Relaxed structures from a DFT study of an O vacancy holding one H in amorphous Ga-Zn oxide (Ga:Zn = 2:1)

They can include metastable forms and reference structures, such as a clean host or a free molecule. Learned potentials proposed many of the starting structures, and made any amorphous part.

A periodic cell (Ga48HO95Zn24, charge +1), relaxed in r2SCAN:
168
Lattice="12.9388 0 0 0 12.9388 0 0 0 12.9388" pbc="T T T"
O 10.186 12.449 0.003
Zn 0.561 3.022 0.076
O 7.438 1.226 0.174
Ga 5.323 4.445 0.22
O 4.226 8.405 0.161
O 1.277 8.92 0.231
O 8.971 4.795 0.485
Zn 3.721 12.701 0.552
Ga 9.142 0.861 0.757
Ga 4.118 6.779 0.916
O 6.926 9.241 0.916
Ga 5.18 9.791 0.92
Ga 0.99 7.353 1.116
O 11.712 10.158 1.064
Ga 10.105 6.091 1.223
O 5.191 2.973 1.265
O 5.668 5.882 1.395
O 1.836 12.43 1.443
Ga 6.208 1.465 1.506
O 10.326 2.106 1.502
Ga 10.511 11.56 1.631
O 9.724 7.801 1.717
O 4.951 0.214 1.897
O 0.476 2.503 1.925
O 2.63 7.005 2.07
O 12.506 7.486 2.234
Ga 11.876 1.514 2.27
Ga 11.189 8.844 2.304
Zn 8.211 8.867 2.292
O 12.019 12.596 2.252
O 9.03 12.706 2.286
O 10.829 5.108 2.563
O 4.755 9.835 2.695
O 9.683 10.217 2.654
O 2.898 4.173 2.782
Ga 0.738 11.961 2.86
Zn 6.554 5.603 3.087
O 7.112 1.5 3.191
Zn 4.447 3.197 3.157
O 1.136 10.154 3.196
Ga 1.218 3.496 3.252
Zn 3.019 10.207 3.262
Ga 2.466 5.842 3.487
H 5.26 6.928 3.585
O 8.222 6.194 3.742
Ga 7.83 12.754 3.655
O 0.767 5.195 3.769
Zn 4.722 12.88 3.811
Ga 9.581 4.958 3.909
Zn 12.17 6.35 3.852
O 5.909 4.116 4.049
O 11.793 1.821 4.118
O 7.456 9.024 4.082
O 11.475 9.221 4.166
Ga 5.896 9.99 4.205
O 6.397 11.768 4.212
Zn 9.94 1.806 4.385
O 3.388 11.677 4.441
O 4.747 1.763 4.587
O 8.921 3.367 4.571
Zn 9.764 10.06 4.557
O 0.802 12.642 4.593
Ga 6.585 2.557 4.679
Ga 0.289 9.342 4.67
O 1.471 2.726 4.907
O 8.951 0.318 5.044
O 10.798 5.727 5.117
Ga 4.844 7.19 5.092
O 0.592 7.575 5.055
O 3.159 6.332 5.153
Zn 7.781 7.459 5.182
Ga 0.274 1.313 5.251
O 4.751 9.034 5.37
Ga 2.217 11.756 5.854
O 1.021 10.294 6.074
O 6.216 6.734 6.197
O 9.108 10.677 6.167
Zn 3.792 1.722 6.254
Ga 1.678 6.779 6.254
O 7.11 2.32 6.421
O 9.218 7.906 6.525
Zn 8.828 3.283 6.58
Ga 1.268 3.562 6.618
Ga 9.921 6.202 6.595
O 2.191 0.552 6.67
Ga 9.109 12.449 6.671
O 12.825 2.267 6.87
O 8.41 5.134 6.878
O 3.041 3.364 7.096
O 0.777 5.316 7.083
Zn 4.142 9.257 7.24
O 3.423 11.03 7.259
O 10.718 12.767 7.442
Ga 9.19 9.445 7.543
Ga 6.771 5.666 7.584
O 2.431 7.87 7.551
O 4.932 0.866 7.68
Zn 1.023 9.295 7.715
O 7.65 12.647 7.805
Ga 6.706 1.332 7.913
O 9.898 2.468 7.879
Ga 11.487 1.494 8.051
O 10.739 5.658 8.147
O 12.705 7.812 8.295
Ga 1.566 0.795 8.407
O 5.686 4.409 8.365
Ga 12.539 6.014 8.449
Ga 4.149 12.288 8.389
O 7.678 9.754 8.534
O 10.643 10.042 8.513
O 12.844 0.163 8.557
Ga 3.882 3.925 8.633
O 4.799 8.027 8.59
Ga 11.678 11.658 8.74
O 7.584 6.665 8.944
O 0.189 10.369 9.109
Ga 3.275 7.19 9.161
Ga 7.285 11.425 9.188
Zn 6.575 8.283 9.284
O 1.625 2.351 9.378
O 3.066 5.338 9.441
Ga 9.334 6.183 9.352
O 7.324 2.047 9.548
Ga 11.762 8.883 9.472
O 5.44 11.538 9.491
O 2.709 12.73 9.467
Zn 9.577 2.926 9.75
O 11.559 2.174 9.858
O 10.264 7.652 9.905
O 4.3 2.816 10.101
Zn 6.176 3.507 10.103
O 12.899 5.302 10.096
Zn 1.692 11.168 10.133
Zn 0.127 3.32 10.258
O 9.109 4.712 10.44
O 10.972 12.23 10.375
O 3.193 9.989 10.482
O 7.937 12.065 10.742
O 2.393 7.275 10.761
Ga 2.778 2.154 10.871
O 6.226 9.248 10.969
Ga 4.866 10.522 10.953
Zn 7.801 0.987 11.143
Ga 11.248 0.874 11.271
O 11.851 9.015 11.325
Ga 2.389 5.475 11.371
Zn 9.606 11.318 11.398
O 9.634 1.855 11.647
O 1.81 3.632 11.635
Ga 10.182 8.072 11.721
O 6.513 4.424 11.762
O 0.715 11.417 11.826
Ga 8.102 5.332 11.903
Ga 12.351 5.639 11.86
O 8.288 7.158 11.885
Zn 2.703 8.79 11.888
O 9.189 9.584 12.047
O 2.676 0.864 12.189
Ga 7.514 8.827 12.181
O 11.937 3.909 12.267
O 12.684 1.203 12.432
O 3.822 5.421 12.591
O 11.018 6.643 12.585
Ga 12.828 9.96 12.562
O 4.728 11.162 12.702
Ga 1.089 0.002 12.753
O 0.986 6.008 12.752
Zn 10.225 3.378 12.934

A periodic cell (Ga48HO95Zn24, charge +1), relaxed in HSE06:
168
Lattice="12.9388 0 0 0 12.9388 0 0 0 12.9388" pbc="T T T"
O 10.158 12.432 0.033
Zn 0.553 3.022 0.071
O 7.458 1.225 0.196
Ga 5.335 4.45 0.22
O 4.235 8.396 0.178
O 1.272 8.904 0.221
O 8.987 4.802 0.47
Zn 3.725 12.703 0.546
Ga 9.143 0.841 0.799
Ga 4.122 6.771 0.924
O 6.937 9.244 0.905
Ga 5.193 9.784 0.918
Ga 0.991 7.342 1.108
O 11.716 10.152 1.063
Ga 10.111 6.097 1.217
O 5.212 2.978 1.262
O 5.665 5.873 1.406
O 1.836 12.444 1.439
Ga 6.218 1.47 1.514
O 10.338 2.092 1.494
Ga 10.524 11.554 1.646
O 9.734 7.802 1.722
O 4.949 0.235 1.891
O 0.47 2.509 1.927
O 2.627 6.983 2.063
O 12.514 7.484 2.226
O 12.033 12.593 2.247
Ga 11.883 1.507 2.271
Ga 11.198 8.84 2.3
Zn 8.222 8.883 2.286
O 9.047 12.712 2.336
O 10.824 5.12 2.56
O 4.765 9.844 2.688
O 9.699 10.219 2.666
O 2.892 4.166 2.796
Ga 0.752 11.968 2.86
Zn 4.444 3.19 3.144
Zn 6.56 5.575 3.096
O 7.097 1.495 3.212
O 1.148 10.163 3.195
Ga 1.214 3.496 3.253
Zn 3.033 10.21 3.272
Ga 2.465 5.837 3.489
H 5.244 6.926 3.574
O 8.222 6.178 3.746
Ga 7.825 12.758 3.681
O 0.769 5.193 3.766
Zn 12.177 6.35 3.848
Zn 4.725 12.874 3.803
Ga 9.594 4.962 3.913
O 11.793 1.795 4.114
O 5.9 4.096 4.055
O 7.446 9.013 4.069
O 11.499 9.217 4.157
Ga 5.899 9.981 4.197
O 6.397 11.758 4.21
Zn 9.94 1.794 4.383
O 3.38 11.684 4.439
O 4.725 1.753 4.595
O 8.966 3.374 4.583
Zn 9.81 10.06 4.571
O 0.805 12.648 4.59
Ga 6.537 2.533 4.701
Ga 0.307 9.342 4.659
O 1.455 2.733 4.908
O 8.934 0.328 5.069
O 10.795 5.755 5.115
O 3.155 6.332 5.149
Ga 4.839 7.183 5.088
O 0.61 7.581 5.055
Ga 0.274 1.313 5.248
Zn 7.776 7.456 5.174
O 4.751 9.025 5.357
Ga 2.218 11.758 5.853
O 1.024 10.296 6.065
O 6.208 6.727 6.189
O 9.122 10.682 6.168
Zn 3.776 1.718 6.271
Ga 1.679 6.774 6.255
O 7.095 2.32 6.429
O 9.211 7.916 6.524
Zn 8.812 3.293 6.579
Ga 1.257 3.562 6.618
Ga 9.913 6.215 6.589
O 2.179 0.547 6.675
Ga 9.097 12.447 6.683
O 12.818 2.266 6.861
O 8.407 5.148 6.881
O 3.027 3.368 7.104
O 0.77 5.317 7.081
Zn 4.137 9.256 7.225
O 3.432 11.034 7.25
Ga 9.185 9.451 7.543
O 10.689 12.772 7.473
Ga 6.769 5.675 7.582
O 2.42 7.864 7.555
O 4.926 0.858 7.685
Zn 1.002 9.294 7.702
O 7.636 12.646 7.807
Ga 6.695 1.328 7.921
O 9.902 2.486 7.877
Ga 11.478 1.497 8.041
O 10.73 5.683 8.139
O 12.697 7.815 8.3
Ga 1.555 0.78 8.411
O 5.679 4.428 8.365
Ga 12.529 6.021 8.443
Ga 4.145 12.281 8.392
O 12.83 0.159 8.528
O 7.674 9.766 8.528
O 10.638 10.044 8.514
Ga 3.88 3.937 8.629
O 4.788 8.031 8.584
Ga 11.666 11.663 8.753
O 7.583 6.678 8.935
O 0.181 10.372 9.105
Ga 3.273 7.189 9.156
Ga 7.275 11.429 9.19
Ga 9.327 6.197 9.346
Zn 6.564 8.294 9.276
O 1.622 2.33 9.384
O 3.063 5.342 9.438
Ga 11.758 8.891 9.471
O 5.435 11.538 9.497
O 2.697 12.71 9.454
O 7.296 2.037 9.555
Zn 9.6 2.943 9.748
O 11.576 2.178 9.842
O 10.266 7.654 9.905
O 4.288 2.828 10.095
Zn 6.166 3.512 10.101
O 12.878 5.305 10.085
Zn 1.689 11.152 10.142
Zn 0.14 3.33 10.245
O 9.102 4.726 10.426
O 10.986 12.233 10.396
O 3.199 9.992 10.504
O 7.939 12.07 10.732
O 2.416 7.267 10.765
Ga 2.776 2.161 10.87
O 6.228 9.25 10.971
Ga 4.871 10.523 10.961
Zn 7.816 0.989 11.149
Ga 11.261 0.894 11.249
O 11.852 9.018 11.321
Ga 2.401 5.474 11.375
Zn 9.598 11.33 11.413
O 9.646 1.858 11.62
O 1.811 3.637 11.629
Ga 10.188 8.072 11.714
O 6.519 4.431 11.764
O 0.722 11.409 11.84
Ga 8.109 5.335 11.897
Ga 12.351 5.637 11.853
O 8.289 7.157 11.882
Zn 2.718 8.777 11.898
O 9.191 9.577 12.031
O 2.676 0.864 12.177
Ga 7.521 8.825 12.173
O 11.936 3.913 12.264
O 12.689 1.198 12.42
O 3.83 5.416 12.598
O 11.024 6.646 12.58
Ga 12.829 9.951 12.564
Ga 1.093 0.001 12.747
O 0.985 6.006 12.739
O 4.737 11.156 12.709
Zn 10.224 3.365 12.931

A periodic cell (Ga48O96Zn24), relaxed in r2SCAN:
168
Lattice="12.9388 0 0 0 12.9388 0 0 0 12.9388" pbc="T T T"
O 10.206 12.439 0.008
Zn 0.601 3.044 0.102
O 7.465 1.197 0.178
Ga 5.378 4.487 0.196
O 1.268 8.891 0.233
O 4.292 8.374 0.294
O 9 4.782 0.471
Zn 3.744 12.71 0.566
Ga 9.172 0.859 0.762
O 6.966 9.306 0.912
Ga 5.212 9.819 0.936
Ga 0.988 7.322 1.143
O 11.724 10.154 1.071
O 6.01 5.931 1.175
Ga 10.124 6.079 1.23
O 5.257 3.004 1.254
Ga 4.311 6.813 1.256
Ga 6.237 1.483 1.506
O 10.358 2.105 1.496
O 1.86 12.43 1.451
Ga 10.54 11.559 1.642
O 9.73 7.795 1.699
O 4.97 0.241 1.907
O 0.495 2.562 1.955
O 2.558 7.012 2.058
O 12.479 7.47 2.244
O 12.055 12.607 2.245
Ga 11.916 1.533 2.267
Zn 8.217 8.842 2.283
Ga 11.192 8.838 2.307
O 9.083 12.722 2.309
O 10.853 5.075 2.551
O 9.673 10.216 2.643
O 4.777 9.924 2.702
O 2.967 4.144 2.79
Ga 0.765 11.966 2.874
Zn 6.529 5.584 3.014
O 7.146 1.474 3.19
Zn 4.51 3.184 3.163
O 1.147 10.157 3.225
Ga 1.27 3.583 3.266
O 4.726 6.615 3.315
Zn 3.03 10.188 3.282
Ga 2.744 5.868 3.504
O 8.228 6.167 3.704
Ga 7.85 12.728 3.653
O 0.925 5.285 3.809
Zn 4.74 12.869 3.818
Ga 9.594 4.945 3.891
Zn 12.254 6.329 3.877
O 5.989 4.074 4.038
O 11.792 1.811 4.114
O 7.448 9.001 4.065
O 11.478 9.275 4.155
Ga 5.901 9.979 4.21
O 6.42 11.756 4.235
Zn 9.938 1.772 4.352
O 3.388 11.683 4.446
Zn 9.753 10.065 4.546
O 4.783 1.742 4.612
O 8.954 3.348 4.569
O 0.82 12.661 4.602
Ga 6.631 2.527 4.687
Ga 0.278 9.364 4.699
O 1.465 2.749 4.909
O 8.968 0.289 5.046
O 10.816 5.72 5.099
Ga 4.76 7.158 5.079
Zn 7.78 7.417 5.132
Ga 0.274 1.334 5.239
O 0.504 7.614 5.173
O 3.121 6.279 5.33
O 4.731 9.007 5.338
Ga 2.228 11.763 5.866
O 6.2 6.698 6.098
O 1.01 10.325 6.101
O 9.104 10.661 6.167
Zn 3.807 1.722 6.267
Ga 1.633 6.774 6.299
O 7.158 2.279 6.426
O 9.209 7.9 6.497
Zn 8.859 3.276 6.575
Ga 1.268 3.571 6.616
Ga 9.914 6.197 6.563
O 2.223 0.544 6.702
Ga 9.113 12.431 6.676
O 8.398 5.128 6.817
O 12.831 2.263 6.871
O 3.027 3.341 7.128
O 0.74 5.299 7.114
Zn 4.118 9.213 7.227
O 3.454 11.006 7.244
Ga 6.757 5.658 7.518
Ga 9.188 9.423 7.537
O 10.71 12.763 7.462
O 2.398 7.877 7.612
O 4.949 0.844 7.687
Zn 1 9.288 7.722
O 7.654 12.613 7.809
Ga 6.723 1.303 7.913
O 9.926 2.485 7.889
Ga 11.502 1.488 8.053
O 10.699 5.657 8.131
O 5.693 4.39 8.315
O 12.679 7.8 8.309
Ga 1.585 0.773 8.438
Ga 4.16 12.263 8.384
O 12.854 0.147 8.535
Ga 12.496 6.002 8.45
O 7.681 9.729 8.54
O 10.638 10.038 8.508
Ga 3.887 3.937 8.641
O 4.796 7.994 8.576
Ga 11.684 11.651 8.748
O 7.571 6.656 8.887
O 0.183 10.357 9.128
Ga 3.27 7.179 9.201
Ga 7.292 11.399 9.199
Ga 9.309 6.181 9.346
Zn 6.563 8.262 9.285
O 1.625 2.312 9.437
O 7.346 2.019 9.54
O 3.107 5.333 9.495
Ga 11.746 8.877 9.48
O 5.446 11.514 9.496
O 2.716 12.668 9.468
Zn 9.61 2.937 9.76
O 11.578 2.154 9.863
O 10.247 7.648 9.898
O 4.321 2.798 10.085
Zn 6.199 3.492 10.052
O 12.846 5.277 10.082
Zn 1.709 11.111 10.162
Zn 0.142 3.317 10.281
O 9.106 4.714 10.439
O 10.989 12.222 10.387
O 3.198 9.939 10.554
O 7.952 12.053 10.743
O 2.446 7.256 10.833
Ga 2.808 2.175 10.903
O 6.22 9.227 10.972
Ga 4.869 10.512 10.965
Zn 7.824 0.979 11.145
Ga 11.274 0.867 11.283
O 11.838 9.011 11.33
Zn 9.621 11.306 11.409
Ga 2.47 5.497 11.53
O 9.654 1.845 11.651
O 1.868 3.647 11.679
O 6.527 4.391 11.7
Ga 10.175 8.054 11.721
Ga 12.353 5.628 11.847
O 0.715 11.411 11.838
Ga 8.087 5.325 11.92
O 8.287 7.15 11.857
Zn 2.797 8.725 12.009
O 9.185 9.571 12.032
O 2.699 0.855 12.193
O 11.967 3.884 12.248
Ga 7.51 8.811 12.186
O 12.707 1.204 12.453
O 11.018 6.625 12.576
Ga 12.841 9.938 12.566
O 4.75 11.177 12.705
O 3.84 5.466 12.796
O 0.964 5.984 12.762
Ga 1.109 12.933 12.759
Zn 10.253 3.377 12.928

A periodic cell (Ga48HO95Zn24, net moment 1 μB), relaxed in r2SCAN:
168
Lattice="12.9388 0 0 0 12.9388 0 0 0 12.9388" pbc="T T T"
Zn 0.499 3.007 0.104
O 1.306 8.928 0.095
O 10.008 12.37 0.163
O 7.46 1.271 0.297
Ga 5.498 4.522 0.276
O 4.269 8.136 0.312
O 8.984 4.787 0.439
Zn 3.732 12.602 0.468
Ga 9.14 0.872 0.918
O 6.965 9.321 0.877
Ga 5.158 9.649 0.878
O 11.725 10.112 1.053
Ga 10.053 6.114 1.203
Ga 1.035 7.549 1.246
O 5.185 3.042 1.298
O 1.882 12.436 1.334
O 10.438 2.111 1.429
O 5.992 5.931 1.386
Ga 4.175 6.627 1.398
Ga 6.134 1.498 1.576
Ga 10.637 11.573 1.702
O 4.942 0.157 1.813
O 9.716 7.819 1.756
O 0.564 2.535 1.941
O 12.155 12.608 2.169
Ga 11.973 1.532 2.275
O 12.481 7.461 2.259
Zn 8.238 8.957 2.262
O 2.519 7.71 2.387
Ga 11.202 8.83 2.351
O 10.818 5.055 2.475
O 9.189 0.012 2.616
O 4.78 9.78 2.647
O 3.581 5.468 2.745
O 9.765 10.281 2.725
Ga 0.894 11.948 2.836
Zn 4.223 3.665 2.975
Zn 2.947 9.805 3.14
O 1.034 10.099 3.107
Ga 1.592 3.501 3.175
Zn 6.609 5.472 3.163
O 6.981 1.472 3.266
O 0.966 5.199 3.474
Zn 12.185 6.032 3.62
H 5.52 6.973 3.647
Zn 4.553 12.754 3.706
O 8.29 6.092 3.779
Ga 2.301 6.446 3.785
Ga 7.724 12.753 3.769
Ga 9.638 4.847 3.895
Zn 9.8 1.561 4.07
O 11.698 1.744 4.088
O 5.765 4.04 4.094
O 7.524 9.039 4.056
Ga 5.904 9.924 4.14
O 11.513 9.065 4.239
O 3.166 11.522 4.182
O 6.3 11.718 4.177
O 9.04 3.25 4.481
O 0.83 12.728 4.525
Ga 0.376 9.196 4.629
Zn 9.87 10.017 4.634
O 4.578 1.532 4.682
Ga 6.23 2.413 4.739
O 1.358 2.816 4.886
O 1.144 7.531 5.035
O 10.896 5.654 5.057
Ga 4.976 7.13 5.126
Zn 7.895 7.461 5.118
O 8.747 0.369 5.199
Ga 0.201 1.363 5.188
O 4.787 8.989 5.306
O 3.361 6.274 5.373
Ga 2.17 11.764 5.729
O 0.914 10.347 5.984
O 6.381 6.8 6.226
O 9.096 10.66 6.185
Zn 3.683 1.641 6.341
O 6.967 2.35 6.434
Zn 8.79 3.149 6.41
Ga 9.993 6.139 6.526
O 9.315 7.876 6.514
Ga 1.18 3.577 6.602
O 2.084 0.504 6.702
Ga 2.066 6.679 6.659
Ga 9.047 12.43 6.739
O 12.739 2.267 6.836
O 8.502 5.047 6.816
O 0.697 5.331 7.033
O 3.518 11.137 7.045
O 2.927 3.275 7.122
Zn 4.178 9.351 7.122
Ga 6.897 5.635 7.524
Ga 9.214 9.415 7.548
O 10.669 12.73 7.48
O 2.457 8.243 7.628
Zn 0.928 9.406 7.629
O 4.866 0.924 7.846
O 9.757 2.37 7.84
Ga 6.664 1.356 7.949
O 7.579 12.647 7.868
Ga 11.415 1.501 8.002
O 10.784 5.628 8.11
O 3.083 5.849 8.209
O 5.72 4.461 8.295
O 12.735 7.826 8.276
Ga 3.864 4.216 8.389
Ga 12.562 6.03 8.438
Ga 4.127 12.257 8.355
Ga 1.511 0.724 8.463
O 4.911 8.247 8.546
O 10.644 10.032 8.53
O 12.754 0.201 8.633
O 7.745 9.77 8.588
Ga 11.63 11.668 8.795
O 7.671 6.632 8.912
Ga 3.383 7.449 9.131
O 0.155 10.39 9.111
Zn 6.674 8.253 9.237
Ga 7.24 11.417 9.239
Ga 9.412 6.149 9.317
O 2.653 12.559 9.428
O 1.532 2.281 9.46
Ga 11.783 8.878 9.457
O 5.372 11.421 9.469
O 7.231 2.07 9.617
Zn 9.458 2.906 9.681
O 11.495 2.266 9.785
O 10.323 7.617 9.894
O 4.087 3.334 10.071
Zn 6.063 3.565 10.05
O 12.913 5.372 10.121
Zn 1.72 10.996 10.151
Zn 0.065 3.383 10.256
O 9.152 4.699 10.419
O 3.145 9.659 10.423
O 10.918 12.249 10.44
O 2.767 6.905 10.773
O 7.851 12.091 10.8
Ga 2.764 2.297 10.851
Ga 4.804 10.334 10.87
O 6.21 9.129 10.967
Zn 7.788 1.019 11.234
Ga 11.257 0.962 11.162
O 11.872 9.021 11.308
Zn 9.534 11.369 11.472
O 9.627 1.857 11.61
O 1.78 3.691 11.707
O 6.532 4.44 11.712
Ga 10.208 8.082 11.695
Ga 2.431 5.434 11.827
O 0.723 11.439 11.78
Ga 8.126 5.333 11.854
Ga 12.4 5.705 11.903
O 8.338 7.151 11.879
Zn 2.837 8.492 11.956
O 9.189 9.577 11.988
O 2.736 0.914 12.092
O 11.96 3.958 12.235
Ga 7.53 8.8 12.169
O 12.698 1.226 12.336
Ga 12.839 9.99 12.535
O 11.038 6.68 12.61
O 4.585 10.962 12.621
Ga 1.134 0.047 12.659
Zn 10.233 3.374 12.871
O 3.858 5.338 12.927
O 1.005 6.115 12.895

A periodic cell (Ga48HO95Zn24, net moment 1 μB), relaxed in HSE06:
168
Lattice="12.9388 0 0 0 12.9388 0 0 0 12.9388" pbc="T T T"
Zn 0.496 3.001 0.097
O 1.299 8.904 0.077
O 9.986 12.358 0.189
O 7.472 1.27 0.313
Ga 5.504 4.53 0.268
O 4.269 8.135 0.326
O 8.998 4.793 0.421
Zn 3.739 12.607 0.473
O 6.97 9.312 0.873
Ga 5.168 9.643 0.881
Ga 9.128 0.848 0.962
O 11.735 10.101 1.05
Ga 10.059 6.117 1.194
Ga 1.034 7.54 1.24
O 5.2 3.049 1.286
O 1.881 12.448 1.336
O 10.437 2.088 1.42
O 5.985 5.924 1.393
Ga 4.177 6.621 1.398
Ga 6.14 1.507 1.582
Ga 10.658 11.557 1.697
O 4.942 0.179 1.815
O 9.723 7.816 1.76
O 0.547 2.537 1.94
O 12.481 7.455 2.249
O 12.158 12.601 2.171
Ga 11.967 1.521 2.276
Ga 11.207 8.823 2.348
Zn 8.248 8.966 2.262
O 2.505 7.706 2.385
O 10.802 5.061 2.476
O 9.18 0.01 2.649
O 4.783 9.789 2.644
O 3.568 5.471 2.734
O 9.786 10.282 2.729
Ga 0.903 11.954 2.84
Zn 4.234 3.68 2.955
Zn 2.953 9.815 3.142
O 1.041 10.109 3.11
Ga 1.563 3.501 3.176
Zn 6.61 5.466 3.169
O 6.972 1.476 3.278
O 0.962 5.199 3.481
Zn 12.178 6.027 3.611
H 5.51 6.982 3.639
Zn 4.558 12.757 3.709
O 8.286 6.084 3.79
Ga 2.297 6.446 3.778
Ga 7.713 12.764 3.791
Ga 9.638 4.852 3.902
O 7.51 9.035 4.044
Zn 9.8 1.557 4.093
O 11.699 1.723 4.086
O 5.762 4.031 4.093
Ga 5.903 9.921 4.137
O 11.534 9.062 4.231
O 3.161 11.53 4.185
O 6.301 11.713 4.176
O 9.066 3.255 4.498
O 0.827 12.729 4.526
Ga 0.391 9.197 4.623
Zn 9.918 10.034 4.64
O 4.582 1.518 4.704
Ga 6.213 2.411 4.752
O 1.349 2.819 4.884
O 1.151 7.536 5.033
O 10.889 5.667 5.057
Ga 4.969 7.13 5.125
Zn 7.883 7.467 5.115
O 8.736 0.373 5.218
Ga 0.203 1.363 5.186
O 4.792 8.986 5.305
O 3.355 6.281 5.364
Ga 2.17 11.762 5.732
O 0.921 10.342 5.981
O 6.371 6.79 6.217
O 9.118 10.667 6.182
Zn 3.677 1.632 6.355
O 6.956 2.35 6.444
Zn 8.775 3.162 6.424
Ga 9.986 6.151 6.522
O 9.308 7.884 6.512
Ga 1.176 3.575 6.6
O 2.081 0.494 6.706
Ga 2.062 6.676 6.65
Ga 9.038 12.429 6.749
O 12.741 2.263 6.828
O 8.5 5.063 6.825
O 0.699 5.328 7.038
O 3.518 11.135 7.049
O 2.918 3.274 7.123
Zn 4.169 9.346 7.118
Ga 6.893 5.646 7.527
Ga 9.214 9.423 7.543
O 10.644 12.736 7.51
O 2.449 8.229 7.631
Zn 0.92 9.399 7.628
O 9.774 2.394 7.844
O 4.861 0.911 7.851
O 7.57 12.648 7.869
Ga 6.652 1.353 7.955
Ga 11.415 1.502 7.995
O 10.778 5.655 8.103
O 3.084 5.84 8.195
O 5.716 4.476 8.297
O 12.731 7.825 8.286
Ga 3.866 4.212 8.381
Ga 12.556 6.034 8.435
Ga 4.123 12.249 8.361
Ga 1.505 0.712 8.463
O 4.9 8.243 8.548
O 10.645 10.032 8.524
O 12.748 0.192 8.602
O 7.744 9.784 8.577
Ga 11.624 11.67 8.805
O 7.668 6.649 8.903
Ga 3.384 7.426 9.118
O 0.151 10.39 9.11
Zn 6.666 8.271 9.232
Ga 7.234 11.422 9.239
Ga 9.405 6.165 9.308
O 2.646 12.55 9.421
O 1.536 2.264 9.462
Ga 11.78 8.883 9.456
O 5.372 11.423 9.478
O 7.199 2.058 9.622
Zn 9.493 2.92 9.687
O 11.52 2.258 9.776
O 10.321 7.622 9.892
Zn 6.058 3.569 10.05
O 4.081 3.33 10.059
O 12.9 5.37 10.115
Zn 0.081 3.385 10.248
Zn 1.717 10.99 10.16
O 9.144 4.715 10.402
O 3.155 9.675 10.448
O 10.935 12.247 10.456
Ga 2.765 2.296 10.846
O 2.78 6.891 10.765
O 7.858 12.095 10.79
Ga 4.812 10.342 10.884
O 6.217 9.138 10.972
Zn 7.795 1.022 11.235
Ga 11.267 0.967 11.152
O 11.868 9.024 11.302
Zn 9.529 11.377 11.481
O 9.636 1.866 11.574
O 1.785 3.691 11.702
O 6.536 4.454 11.709
Ga 10.21 8.082 11.688
Ga 8.133 5.338 11.845
Ga 2.434 5.432 11.83
O 0.731 11.43 11.796
Ga 12.398 5.697 11.898
O 8.34 7.153 11.877
Zn 2.848 8.481 11.952
O 9.191 9.573 11.981
O 2.738 0.913 12.084
O 11.959 3.957 12.237
Ga 7.537 8.8 12.166
O 12.705 1.217 12.329
Ga 12.844 9.977 12.53
O 11.042 6.68 12.601
O 4.604 10.964 12.634
Ga 1.14 0.043 12.656
Zn 10.23 3.357 12.872
O 3.863 5.339 12.922
O 1.004 6.109 12.885
